Relaxed surfaces of O19Nb18 (P4/mmm)

Miller indices refer to the conventional cell with roughly a = 6.0 Å, c = 12.7 Å. A slab's termination, or an adsorbate's site, needn't be the most stable one. Unless it was free, the lattice is the bulk crystal's, which may come from another functional.

A (001) slab (36 Nb and 38 O atoms), relaxed in RPBE with the first 24 atoms held:
74
Lattice="8.5575 0 0 0 8.5575 0 0 0 25.5699" pbc="T T F"
Nb 2.092 0 11.677
Nb 6.466 0 11.677
Nb 0 2.092 11.677
O 2.139 2.139 11.712
O 6.418 2.139 11.712
Nb 4.279 2.187 11.677
Nb 2.187 4.279 11.677
Nb 6.37 4.279 11.677
O 2.139 6.418 11.712
Nb 4.279 6.37 11.677
O 6.418 6.418 11.712
Nb 0 6.466 11.677
Nb 0 0 13.808
O 2.139 0 13.808
Nb 4.279 0 13.808
O 6.419 0 13.808
O 0 2.139 13.808
O 4.279 2.14 13.808
Nb 0 4.279 13.808
O 2.14 4.279 13.808
Nb 4.279 4.279 13.808
O 6.417 4.279 13.808
O 0 6.419 13.808
O 4.279 6.417 13.808
O 0 0 6.37
O 2.124 2.124 7.008
O 6.434 2.124 7.008
O 2.124 6.434 7.008
O 6.434 6.434 7.008
Nb 4.279 1.783 7.424
Nb 1.783 4.279 7.424
Nb 6.775 4.279 7.424
Nb 4.279 6.775 7.424
Nb 2.033 0 7.478
Nb 6.525 0 7.478
Nb 0 2.033 7.478
O 4.279 4.279 7.483
Nb 0 6.525 7.478
Nb 4.279 0 9.429
Nb 0 4.279 9.429
O 4.279 2.145 9.488
O 2.145 4.279 9.488
O 6.412 4.279 9.488
O 4.279 6.412 9.488
Nb 0 0 9.593
O 2.133 0 9.559
O 6.424 0 9.559
O 0 2.133 9.559
O 0 6.424 9.559
Nb 4.279 4.279 9.704
O 2.139 2.139 15.884
O 6.418 2.139 15.884
O 2.139 6.418 15.884
O 6.418 6.418 15.884
Nb 2.151 0 16.002
Nb 6.407 0 16.002
Nb 4.279 2.137 16.002
Nb 0 2.151 16.002
Nb 2.137 4.279 16.002
Nb 6.421 4.279 16.002
Nb 0 6.407 16.002
Nb 4.279 6.421 16.002
Nb 0 0 17.919
Nb 4.279 0 17.928
Nb 0 4.279 17.928
Nb 4.279 4.279 17.927
O 2.139 0 18.032
O 6.418 0 18.032
O 0 2.139 18.032
O 4.279 2.141 18.034
O 2.141 4.279 18.034
O 6.417 4.279 18.034
O 0 6.418 18.032
O 4.279 6.417 18.034

A (001) slab with N added as an adsorbate (1 N, 36 Nb and 38 O atoms), relaxed in RPBE with the first 48 atoms held:
75
Lattice="8.5575 0 0 0 8.5575 0 0 0 25.5699" pbc="T T F"
O 2.139 0 6.288
O 6.418 0 6.288
O 0 2.139 6.288
O 4.279 2.141 6.286
O 2.141 4.279 6.286
O 6.417 4.279 6.286
O 0 6.418 6.288
O 4.279 6.417 6.286
Nb 0 0 6.401
Nb 4.279 0 6.392
Nb 0 4.279 6.392
Nb 4.279 4.279 6.393
Nb 2.151 0 8.318
Nb 6.407 0 8.318
Nb 4.279 2.137 8.318
Nb 0 2.151 8.318
Nb 2.137 4.279 8.318
Nb 6.421 4.279 8.318
Nb 0 6.407 8.318
Nb 4.279 6.421 8.318
O 2.139 2.139 8.436
O 6.418 2.139 8.436
O 2.139 6.418 8.436
O 6.418 6.418 8.436
Nb 0 0 10.512
O 2.139 0 10.512
Nb 4.279 0 10.512
O 6.419 0 10.512
O 0 2.139 10.512
O 4.279 2.14 10.512
Nb 0 4.279 10.512
O 2.14 4.279 10.512
Nb 4.279 4.279 10.512
O 6.417 4.279 10.512
O 0 6.419 10.512
O 4.279 6.417 10.512
Nb 2.092 0 12.643
Nb 6.466 0 12.643
Nb 0 2.092 12.643
O 2.139 2.139 12.608
O 6.418 2.139 12.608
Nb 4.279 2.187 12.643
Nb 2.187 4.279 12.643
Nb 6.37 4.279 12.643
O 2.139 6.418 12.608
Nb 4.279 6.37 12.643
O 6.418 6.418 12.608
Nb 0 6.466 12.643
Nb 4.279 4.282 14.622
Nb 0 8.557 14.732
O 2.127 0.007 14.77
O 6.431 0.007 14.771
O 0.001 2.119 14.766
O 4.279 2.144 14.817
Nb 0.001 4.278 14.82
O 2.162 4.277 14.79
O 6.397 4.277 14.788
O 0 6.408 14.767
O 4.279 6.415 14.832
Nb 4.279 0.001 14.873
Nb 0.001 2.305 16.849
O 4.281 4.264 16.849
Nb 1.97 8.537 16.839
Nb 6.59 8.537 16.84
Nb 4.279 1.782 16.87
Nb 1.821 4.284 16.943
Nb 6.737 4.282 16.942
Nb 0.002 6.43 16.877
Nb 4.281 6.798 16.889
O 2.163 2.067 17.201
O 6.397 2.067 17.2
O 2.181 6.442 17.227
O 6.381 6.44 17.227
N 8.556 4.334 17.905
O 0.002 8.168 18.018

A (001) slab with N added as an adsorbate (1 N, 36 Nb and 38 O atoms), relaxed in RPBE with the first 48 atoms held:
75
Lattice="8.5575 0 0 0 8.5575 0 0 0 25.5699" pbc="T T F"
O 2.139 0 6.288
O 6.418 0 6.288
O 0 2.139 6.288
O 4.279 2.141 6.286
O 2.141 4.279 6.286
O 6.417 4.279 6.286
O 0 6.418 6.288
O 4.279 6.417 6.286
Nb 0 0 6.401
Nb 4.279 0 6.392
Nb 0 4.279 6.392
Nb 4.279 4.279 6.393
Nb 2.151 0 8.318
Nb 6.407 0 8.318
Nb 4.279 2.137 8.318
Nb 0 2.151 8.318
Nb 2.137 4.279 8.318
Nb 6.421 4.279 8.318
Nb 0 6.407 8.318
Nb 4.279 6.421 8.318
O 2.139 2.139 8.436
O 6.418 2.139 8.436
O 2.139 6.418 8.436
O 6.418 6.418 8.436
Nb 0 0 10.512
O 2.139 0 10.512
Nb 4.279 0 10.512
O 6.419 0 10.512
O 0 2.139 10.512
O 4.279 2.14 10.512
Nb 0 4.279 10.512
O 2.14 4.279 10.512
Nb 4.279 4.279 10.512
O 6.417 4.279 10.512
O 0 6.419 10.512
O 4.279 6.417 10.512
Nb 2.092 0 12.643
Nb 6.466 0 12.643
Nb 0 2.092 12.643
O 2.139 2.139 12.608
O 6.418 2.139 12.608
Nb 4.279 2.187 12.643
Nb 2.187 4.279 12.643
Nb 6.37 4.279 12.643
O 2.139 6.418 12.608
Nb 4.279 6.37 12.643
O 6.418 6.418 12.608
Nb 0 6.466 12.643
Nb 0 0.016 14.672
O 2.197 4.285 14.736
Nb 4.275 4.286 14.665
O 2.126 8.543 14.736
O 6.4 0.008 14.756
O 0.036 2.135 14.819
O 4.248 2.144 14.821
O 6.443 4.247 14.791
O 0.008 6.421 14.772
O 4.287 6.414 14.813
Nb 4.261 8.554 14.847
Nb 0.082 4.277 14.935
Nb 6.471 0.026 16.807
Nb 8.491 6.618 16.845
Nb 2.09 8.516 16.783
Nb 4.242 1.833 16.858
Nb 8.547 1.972 16.909
O 4.52 4.325 16.877
Nb 4.264 6.707 16.866
Nb 6.771 4.279 17.019
O 6.314 2.099 17.111
O 6.392 6.441 17.191
O 2.177 1.91 17.374
O 2.176 6.518 17.385
Nb 1.162 4.488 17.543
O 8.391 8.532 17.955
N 8.184 3.571 18.278

A (001) slab (36 Nb and 38 O atoms), relaxed in RPBE with the first 48 atoms held:
74
Lattice="8.5575 0 0 0 8.5575 0 0 0 25.5699" pbc="T T F"
O 2.139 0 6.288
O 6.418 0 6.288
O 0 2.139 6.288
O 4.279 2.141 6.286
O 2.141 4.279 6.286
O 6.417 4.279 6.286
O 0 6.418 6.288
O 4.279 6.417 6.286
Nb 0 0 6.401
Nb 4.279 0 6.392
Nb 0 4.279 6.392
Nb 4.279 4.279 6.393
Nb 2.151 0 8.318
Nb 6.407 0 8.318
Nb 4.279 2.137 8.318
Nb 0 2.151 8.318
Nb 2.137 4.279 8.318
Nb 6.421 4.279 8.318
Nb 0 6.407 8.318
Nb 4.279 6.421 8.318
O 2.139 2.139 8.436
O 6.418 2.139 8.436
O 2.139 6.418 8.436
O 6.418 6.418 8.436
Nb 0 0 10.512
O 2.139 0 10.512
Nb 4.279 0 10.512
O 6.419 0 10.512
O 0 2.139 10.512
O 4.279 2.14 10.512
Nb 0 4.279 10.512
O 2.14 4.279 10.512
Nb 4.279 4.279 10.512
O 6.417 4.279 10.512
O 0 6.419 10.512
O 4.279 6.417 10.512
Nb 2.092 0 12.643
Nb 6.466 0 12.643
Nb 0 2.092 12.643
O 2.139 2.139 12.608
O 6.418 2.139 12.608
Nb 4.279 2.187 12.643
Nb 2.187 4.279 12.643
Nb 6.37 4.279 12.643
O 2.139 6.418 12.608
Nb 4.279 6.37 12.643
O 6.418 6.418 12.608
Nb 0 6.466 12.643
Nb 4.279 4.28 14.614
Nb 0 0 14.726
O 2.134 0.002 14.76
O 6.424 0.001 14.76
O 0.001 2.133 14.761
O 4.278 2.145 14.832
O 2.146 4.278 14.832
O 6.412 4.278 14.832
O 0.001 6.423 14.76
O 4.278 6.412 14.833
Nb 4.279 0 14.889
Nb 0 4.277 14.892
Nb 2.031 0.001 16.839
Nb 6.526 0.001 16.839
Nb -0.001 2.033 16.845
O 4.284 4.275 16.833
Nb 8.557 6.523 16.839
Nb 4.28 1.791 16.89
Nb 1.779 4.279 16.896
Nb 6.776 4.279 16.896
Nb 4.28 6.776 16.895
O 2.132 2.121 17.305
O 6.427 2.121 17.312
O 2.125 6.436 17.304
O 6.434 6.437 17.317
O 0.002 0.013 17.95
